Relaxed structures from a DFT study of these cases:
- the reaction Hf* + TMEDA(g) → Hf(TMEDA)* (TMEDA = tetramethylethylenediamine) at the added Hf atom (originally bonded to 6 F) on HfF4(100) with one added HfF4 unit
- the reaction Hf(TMEDA)* + 4 F* → HfF4(TMEDA)(g) (TMEDA = tetramethylethylenediamine) at the added Hf atom (originally bonded to 6 F) on HfF4(100) with one added HfF4 unit
- the reaction Hf* + 4 F* → HfF4(g) at the added Hf atom (originally bonded to 6 F) on HfF4(100) with one added HfF4 unit
- the reaction Hf* + 4 F* + TMEDA(g) → HfF4(TMEDA)(g) (TMEDA = tetramethylethylenediamine) at the added Hf atom (originally bonded to 6 F) on HfF4(100) with one added HfF4 unit
- the etch reaction HfF4(s) + TMEDA(g) → HfF4(TMEDA)(g) (TMEDA = tetramethylethylenediamine) of bulk HfF4 (C2/c)
- the added Hf atom (originally bonded to 6 F) carrying 1 TMEDA (TMEDA = tetramethylethylenediamine) on HfF4(100) with one added HfF4 unit

They can include metastable forms and reference structures, such as a clean host or a free molecule. Learned potentials proposed many of the starting structures, and made any amorphous part.

A slab (C6F132H16Hf33N2), relaxed in r2SCAN+rVV10 with the first 54 atoms held:
189
Lattice="12.5099 0 0 -3.1301 12.1119 0 0 0 35" pbc="T T F"
F 6.862 3.337 6
F -0.847 4.198 6.009
F -0.958 9.393 6
F 3.844 10.254 6.009
F 12.185 1.041 6.611
F 3.534 3.062 6.595
F 4.365 7.097 6.611
F 8.224 9.118 6.595
F 9.27 5.714 6.898
F 1.45 11.769 6.898
F 7.005 0.626 7.086
F -0.815 6.682 7.086
F 9.272 3.13 7.294
F 1.452 9.186 7.294
Hf 7.364 2.529 7.61
Hf 10.753 4.718 7.566
Hf -0.456 8.585 7.61
Hf 2.933 10.774 7.566
F 1.586 2.205 8.095
F 6.276 8.261 8.095
F 4.196 5.037 8.199
F 8.885 11.093 8.199
F 5.468 2.561 8.308
F 10.158 8.617 8.308
F 11.482 2.902 8.389
F 3.661 8.958 8.389
Hf -0.117 1.059 8.47
Hf 3.429 3.119 8.461
Hf 4.573 7.115 8.47
Hf 8.118 9.175 8.461
F 7.421 4.031 8.985
F -0.319 5.206 9.028
F -0.399 10.087 8.985
F 4.371 11.262 9.028
F 1.973 4.347 9.243
F 6.662 10.404 9.243
F 10.512 0.708 9.254
F 3.602 1.217 9.28
F 8.157 1.512 9.276
F 6.129 6.044 9.302
F 2.691 6.764 9.254
F 8.292 7.274 9.28
F 0.337 7.568 9.277
F -1.691 12.1 9.302
F 9.638 5.04 9.384
F 1.818 11.096 9.384
F 0.243 1.979 10.409
F 4.248 3.604 10.396
Hf 7.881 5.522 10.368
Hf 1.084 5.927 10.354
F 4.932 8.034 10.409
F 8.938 9.661 10.396
Hf 0.06 11.578 10.368
Hf 5.774 11.983 10.354
F 7.144 0.357 11.375
F 8.69 3.899 11.428
F 6.292 4.587 11.417
F 2.764 5.382 11.431
F -0.67 6.402 11.4
F 0.893 9.938 11.388
F -1.523 10.652 11.432
F 7.446 11.438 11.435
F 4.657 0.372 11.52
F 2.28 0.921 11.508
F 9.445 1.503 11.527
F 0.602 4.205 11.473
F 9.341 6.439 11.52
F 6.963 6.963 11.523
F 1.622 7.555 11.524
F 5.274 10.264 11.461
F -0.027 0.384 12.318
Hf 0.914 2.259 12.33
Hf 4.384 4.418 12.309
F 4.673 6.435 12.327
Hf 5.597 8.327 12.331
F 7.47 9.12 12.333
Hf 9.073 10.479 12.317
F 2.786 3.065 12.359
F 5.19 2.572 12.73
F 11.435 2.591 12.739
F 9.867 8.635 12.729
F 3.61 8.618 12.758
Hf 5.991 0.711 13.108
F 7.557 2.103 13.129
Hf 9.431 2.881 13.109
F 10.342 4.767 13.102
Hf 10.653 6.788 13.128
F -0.262 8.156 13.149
Hf 1.605 8.953 13.105
F 2.593 10.812 13.07
F 0.252 10.428 13.721
F -0.161 5.766 13.808
F 4.611 11.883 13.789
F 8.062 4.28 13.88
F 5.659 4.765 13.928
F 4.093 0.597 13.993
F 9.795 1.005 14.034
F 1.577 1.153 13.989
F 0.936 3.553 13.986
F 3.154 4.836 14.013
F 8.712 6.63 13.996
F 1.93 7.042 14
F 6.261 7.252 14.015
F 5.623 9.638 13.967
F -2.183 10.826 13.969
F 7.84 10.865 13.998
Hf 1.381 5.291 15.01
Hf 7.169 5.688 15.044
Hf -0.597 11.72 15.039
F 6.183 1.321 15.096
F 10.003 3.231 15.064
F -1.708 7.412 15.06
F 2.131 9.323 15.052
Hf 6.117 11.333 15.063
F -0.803 9.75 15.889
F 4.282 10.635 15.895
F -0.291 4.424 16.041
F 2.864 1.362 16.122
F 6.767 3.778 16.051
F 0.476 6.789 16.138
F 8.776 5.198 16.246
F 5.469 5.909 16.204
F 1.078 11.335 16.203
F 7.689 12.082 16.244
F 8.456 0.753 16.266
F 2.794 6.122 16.271
F 7.517 7.34 16.279
F 2.101 3.826 16.359
F 6.636 9.811 16.389
F -2.136 11.873 16.405
F 3.736 8.324 16.722
Hf 6.956 1.975 17.005
F 11.281 2.234 17.042
Hf 10.412 4.131 16.972
Hf 2.643 10.181 17.044
Hf -0.854 8.052 17.1
F 4.92 2.408 17.182
F 10.772 6.128 17.221
F 9.673 8.506 17.181
F 6.248 0.092 17.436
F 8.754 2.947 17.406
F 1.174 8.782 17.363
Hf 4.17 6.618 17.651
Hf 12.086 0.493 17.789
Hf 2.998 2.673 17.776
F 1.034 1.98 17.885
Hf 7.678 8.69 17.899
F 4.008 4.601 17.977
F 8.645 10.564 17.967
F 5.866 7.483 18.222
F -0.959 9.814 18.458
F 3.311 0.805 18.581
F 3.739 9.886 18.591
F 1.434 10.823 18.746
F 10.737 4.067 18.827
F 6.82 2.203 18.881
F -0.486 7.42 18.875
F 8.373 7.361 19.079
F 3.192 6.883 19.246
F -2.143 11.973 19.232
F 10.938 0.72 19.268
F 6.765 9.591 19.308
F 2.64 3.169 19.565
Hf -0.258 11.251 19.758
H 2.357 8.98 20.047
H 10.232 8.545 20.138
H 9.099 9.932 20.125
H 0.796 8.241 20.4
H 2.927 11.087 20.642
C 9.755 9.317 20.734
C 1.612 8.827 20.817
F 3.008 0.447 21.154
N -1.728 10.189 21.349
N 1.147 10.156 21.299
H -3.012 11.867 21.432
H 9.152 8.842 21.515
H 2.075 8.279 21.643
C 2.347 10.993 21.557
H -0.791 8.376 21.82
H 2.037 11.974 21.909
C -2.444 11.242 22.117
C -0.932 9.353 22.285
H 2.966 10.507 22.317
C 0.396 10.004 22.565
H -1.739 11.866 22.657
H 9.374 10.761 22.816
H 0.262 10.998 22.993
H -1.498 9.198 23.21
H 0.981 9.402 23.27

A slab (C6F132H16Hf33N2), relaxed in r2SCAN+rVV10 with the first 54 atoms held:
189
Lattice="12.5099 0 0 -3.1301 12.1119 0 0 0 35" pbc="T T F"
F 6.862 3.337 6
F -0.847 4.198 6.009
F -0.958 9.393 6
F 3.844 10.254 6.009
F 12.185 1.041 6.611
F 3.534 3.062 6.595
F 4.365 7.097 6.611
F 8.224 9.118 6.595
F 9.27 5.714 6.898
F 1.45 11.769 6.898
F 7.005 0.626 7.086
F -0.815 6.682 7.086
F 9.272 3.13 7.294
F 1.452 9.186 7.294
Hf 7.364 2.529 7.61
Hf 10.753 4.718 7.566
Hf -0.456 8.585 7.61
Hf 2.933 10.774 7.566
F 1.586 2.205 8.095
F 6.276 8.261 8.095
F 4.196 5.037 8.199
F 8.885 11.093 8.199
F 5.468 2.561 8.308
F 10.158 8.617 8.308
F 11.482 2.902 8.389
F 3.661 8.958 8.389
Hf -0.117 1.059 8.47
Hf 3.429 3.119 8.461
Hf 4.573 7.115 8.47
Hf 8.118 9.175 8.461
F 7.421 4.031 8.985
F -0.319 5.206 9.028
F -0.399 10.087 8.985
F 4.371 11.262 9.028
F 1.973 4.347 9.243
F 6.662 10.404 9.243
F 10.512 0.708 9.254
F 3.602 1.217 9.28
F 8.157 1.512 9.276
F 6.129 6.044 9.302
F 2.691 6.764 9.254
F 8.292 7.274 9.28
F 0.337 7.568 9.277
F -1.691 12.1 9.302
F 9.638 5.04 9.384
F 1.818 11.096 9.384
F 0.243 1.979 10.409
F 4.248 3.604 10.396
Hf 7.881 5.522 10.368
Hf 1.084 5.927 10.354
F 4.932 8.034 10.409
F 8.938 9.661 10.396
Hf 0.06 11.578 10.368
Hf 5.774 11.983 10.354
F 7.159 0.324 11.411
F 8.637 3.894 11.438
F 6.274 4.613 11.414
F 2.775 5.395 11.433
F -0.656 6.359 11.436
F 0.881 9.953 11.412
F 5.299 10.259 11.45
F -1.523 10.655 11.42
F 7.466 11.455 11.416
F 4.677 0.38 11.494
F 2.29 0.924 11.526
F 9.446 1.514 11.514
F 0.62 4.197 11.471
F 9.333 6.454 11.528
F 6.966 6.977 11.512
F 1.629 7.567 11.495
F 0.001 0.389 12.336
Hf 0.917 2.263 12.338
Hf 4.381 4.425 12.315
Hf 5.606 8.326 12.328
Hf 9.079 10.483 12.311
F 2.786 3.076 12.381
F 4.679 6.447 12.377
F 7.479 9.131 12.355
F 5.194 2.581 12.709
F 11.434 2.579 12.721
F 3.605 8.632 12.7
F 9.873 8.631 12.71
F 10.314 4.76 13.013
Hf 5.961 0.715 13.117
F 7.554 2.075 13.119
Hf 9.429 2.876 13.1
Hf 10.644 6.787 13.147
F -0.238 8.092 13.114
Hf 1.615 8.925 13.106
F 2.531 10.817 13.103
F 0.231 10.319 13.797
F 3.99 0.634 13.902
F 5.688 4.752 13.922
F 1.912 6.948 13.939
F 5.584 9.656 13.925
F -2.152 10.819 13.943
F 4.515 11.86 13.891
F 9.759 1.01 14.028
F 0.909 3.597 13.974
F 8.072 4.205 13.987
F 3.185 4.839 14.044
F -0.292 5.727 13.986
F 6.34 7.266 14.016
F 7.85 10.948 13.957
F 1.571 1.208 14.06
F 8.755 6.568 14.069
F 10.168 3.275 15.011
F -1.722 7.641 15.038
F 2.275 9.166 15.027
Hf -0.594 11.722 15.033
F 6.085 1.412 15.081
Hf 1.397 5.279 15.052
Hf 7.141 5.668 15.084
Hf 6.117 11.319 15.055
F 1.318 11.304 15.829
F 0.463 6.862 16.046
F 5.376 6.028 16.116
F 6.945 9.705 16.066
F -0.835 9.931 16.086
F 4.457 10.518 16.069
F 8.386 0.782 16.159
F 2.28 3.67 16.212
F 6.647 3.834 16.162
F -0.119 4.398 16.243
F 8.741 5.117 16.273
F -2.317 11.942 16.252
F 2.909 1.091 16.422
F 7.542 7.243 16.404
F 7.549 12.081 16.356
F 2.694 6.059 16.466
Hf 10.438 4.118 16.94
F 3.768 8.305 16.937
Hf 6.94 1.973 17.001
F 10.742 6.126 17.016
Hf 2.624 10.181 17.02
F 11.302 2.229 17.051
Hf -0.874 8.058 17.07
F 4.893 2.277 17.294
F 8.784 2.898 17.312
F 9.647 8.475 17.305
F 1.123 8.814 17.299
F 6.32 0.064 17.418
Hf 12.067 0.472 17.781
Hf 2.982 2.694 17.829
Hf 4.194 6.554 17.76
F 1.043 1.942 17.906
Hf 7.562 8.735 17.867
F 4.169 4.52 17.956
F 8.538 10.565 18.098
F 1.053 11.146 18.211
F 5.977 7.214 18.362
F 6.113 9.769 18.542
F -0.412 7.204 18.719
F -0.914 9.654 18.663
F 10.647 4.137 18.812
F 3.186 9.873 18.802
F 6.892 2.228 18.876
F -2.096 11.873 19.102
F 3.256 1.16 19.189
F 11.031 0.811 19.333
F 2.316 3.636 19.349
F 3.281 6.75 19.394
F 8.221 8.067 19.525
Hf -0.219 11.245 19.74
H -1.968 8.335 20.316
H 0.333 8.11 20.426
H 1.317 2.147 20.642
F 1.35 11.274 20.83
H 9.693 9.756 20.909
H 0.101 0.898 20.991
C -2.052 9.02 21.151
C 0.978 1.414 21.369
C 0.315 8.611 21.391
N -0.734 9.666 21.385
H 3.579 1.902 21.483
H 1.282 9.064 21.594
N 2.065 0.445 21.653
H 10.154 8.462 22.042
C 3.191 1.218 22.234
H 0.078 7.873 22.164
H 0.711 1.938 22.293
H -2.598 11.337 22.389
H 3.992 0.557 22.546
C -0.718 10.35 22.7
C -1.572 11.592 22.66
H 0.318 10.599 22.926
H 2.826 1.798 23.089
H -1.08 9.662 23.472
H -1.606 12.067 23.648

A slab (C6F132H16Hf33N2), relaxed in r2SCAN+rVV10 with the first 54 atoms held:
189
Lattice="12.5099 0 0 -3.1301 12.1119 0 0 0 35" pbc="T T F"
F 6.862 3.337 6
F -0.847 4.198 6.009
F -0.958 9.393 6
F 3.844 10.254 6.009
F 12.185 1.041 6.611
F 3.534 3.062 6.595
F 4.365 7.097 6.611
F 8.224 9.118 6.595
F 9.27 5.714 6.898
F 1.45 11.769 6.898
F 7.005 0.626 7.086
F -0.815 6.682 7.086
F 9.272 3.13 7.294
F 1.452 9.186 7.294
Hf 7.364 2.529 7.61
Hf 10.753 4.718 7.566
Hf -0.456 8.585 7.61
Hf 2.933 10.774 7.566
F 1.586 2.205 8.095
F 6.276 8.261 8.095
F 4.196 5.037 8.199
F 8.885 11.093 8.199
F 5.468 2.561 8.308
F 10.158 8.617 8.308
F 11.482 2.902 8.389
F 3.661 8.958 8.389
Hf -0.117 1.059 8.47
Hf 3.429 3.119 8.461
Hf 4.573 7.115 8.47
Hf 8.118 9.175 8.461
F 7.421 4.031 8.985
F -0.319 5.206 9.028
F -0.399 10.087 8.985
F 4.371 11.262 9.028
F 1.973 4.347 9.243
F 6.662 10.404 9.243
F 10.512 0.708 9.254
F 3.602 1.217 9.28
F 8.157 1.512 9.276
F 6.129 6.044 9.302
F 2.691 6.764 9.254
F 8.292 7.274 9.28
F 0.337 7.568 9.277
F -1.691 12.1 9.302
F 9.638 5.04 9.384
F 1.818 11.096 9.384
F 0.243 1.979 10.409
F 4.248 3.604 10.396
Hf 7.881 5.522 10.368
Hf 1.084 5.927 10.354
F 4.932 8.034 10.409
F 8.938 9.661 10.396
Hf 0.06 11.578 10.368
Hf 5.774 11.983 10.354
F 7.177 0.332 11.421
F 6.288 4.593 11.421
F 2.771 5.386 11.431
F -0.664 6.394 11.407
F 0.858 9.91 11.371
F -1.52 10.652 11.419
F 7.436 11.434 11.425
F 4.663 0.393 11.498
F 2.287 0.935 11.504
F 9.46 1.519 11.519
F 8.678 3.914 11.465
F 0.607 4.205 11.474
F 9.351 6.431 11.521
F 6.974 6.97 11.521
F 1.625 7.546 11.538
F 5.279 10.252 11.45
F -0.031 0.387 12.265
Hf 0.912 2.269 12.332
Hf 4.387 4.418 12.319
F 4.696 6.43 12.337
Hf 5.606 8.325 12.333
Hf 9.067 10.482 12.297
F 2.795 3.075 12.393
F 7.473 9.125 12.351
F 5.202 2.574 12.729
F 3.614 8.587 12.734
F 9.861 8.627 12.738
F 11.439 2.582 12.777
F 2.598 10.797 12.913
Hf 5.976 0.701 13.121
F 7.567 2.046 13.13
Hf 9.425 2.865 13.134
F 10.33 4.761 13.146
Hf 10.654 6.777 13.136
Hf 1.618 8.954 13.075
F -0.263 8.154 13.155
F -0.128 5.762 13.817
F 0.323 10.399 13.766
F 5.59 9.677 13.933
F -2.171 10.845 13.898
F 4.085 0.561 13.97
F 9.725 0.944 14.016
F 1.538 1.141 13.959
F 0.973 3.568 14.007
F 8.036 4.206 13.964
F 5.659 4.762 13.951
F 3.154 4.915 14.027
F 8.675 6.596 13.988
F 6.276 7.278 14.043
F 7.861 10.924 13.968
F 4.441 11.823 14.036
F 1.908 7.135 14.1
F 2.447 9.457 14.99
Hf -0.657 11.707 15.023
F 6.13 1.432 15.099
F 10.045 3.161 15.073
Hf 1.396 5.303 15.072
Hf 7.153 5.687 15.085
F -1.752 7.366 15.068
Hf 6.153 11.297 15.105
F -0.934 9.731 15.711
F 2.831 1.39 15.997
F -0.264 4.368 16.064
F 6.972 9.682 16.091
F 6.704 3.868 16.194
F 8.834 5.161 16.186
F 5.389 6.041 16.168
F 0.403 6.708 16.162
F 4.522 10.436 16.207
F 1.06 11.308 16.156
F 8.429 0.739 16.262
F 2.172 3.875 16.42
F 2.793 6.287 16.375
F 7.551 7.228 16.441
F -2.2 11.889 16.376
F 7.637 12.044 16.362
Hf 2.581 10.194 16.936
Hf 6.97 1.979 16.996
Hf 10.441 4.114 16.986
F 1.132 8.796 16.96
F 11.279 2.198 17.097
Hf -0.901 8.106 17.064
F 4.933 2.297 17.205
F 10.759 6.122 17.292
F 9.626 8.512 17.266
F 6.261 0.013 17.384
F 8.751 2.951 17.378
F 3.617 8.492 17.573
Hf 3.011 2.516 17.77
Hf 4.183 6.504 17.815
Hf 12.098 0.46 17.894
F 1.025 1.984 17.901
Hf 7.585 8.726 17.921
F 4.079 4.506 17.967
F -0.752 10.002 18.085
F 8.543 10.559 18.176
F 3.218 0.57 18.3
F 5.949 7.221 18.379
F 6.112 9.759 18.587
F 10.709 4.041 18.849
F -0.293 7.541 18.766
F 1.741 10.442 18.762
F 6.872 2.086 18.875
F -2.106 11.961 19.258
F 10.989 0.815 19.376
F 3.342 6.564 19.503
F 8.243 7.988 19.528
F 2.792 2.969 19.592
Hf -0.222 11.068 19.836
H 1.826 8.337 20.319
F -1.313 9.593 20.468
F 4.111 0.316 20.557
H 3.017 10.365 20.812
H 0.239 8.033 21.034
H 0.997 1.517 21.18
C 1.217 8.467 21.21
H 9.262 11.535 21.389
N 1.08 9.913 21.505
H 2.694 1.695 21.657
C 2.44 10.452 21.73
C 1.75 1.222 21.908
N -1.228 11.862 21.882
H 1.714 7.963 22.046
H 2.398 11.5 22.003
H -2.49 10.195 22.245
C -2.553 11.276 22.185
H 2.934 9.872 22.517
H -0.553 9.357 22.683
C 0.273 10.063 22.746
H 3.7 0.079 22.891
H 1.42 1.543 22.902
C -0.249 11.474 22.932
H -2.923 11.687 23.131
H 0.89 9.786 23.61
H -0.724 11.56 23.918
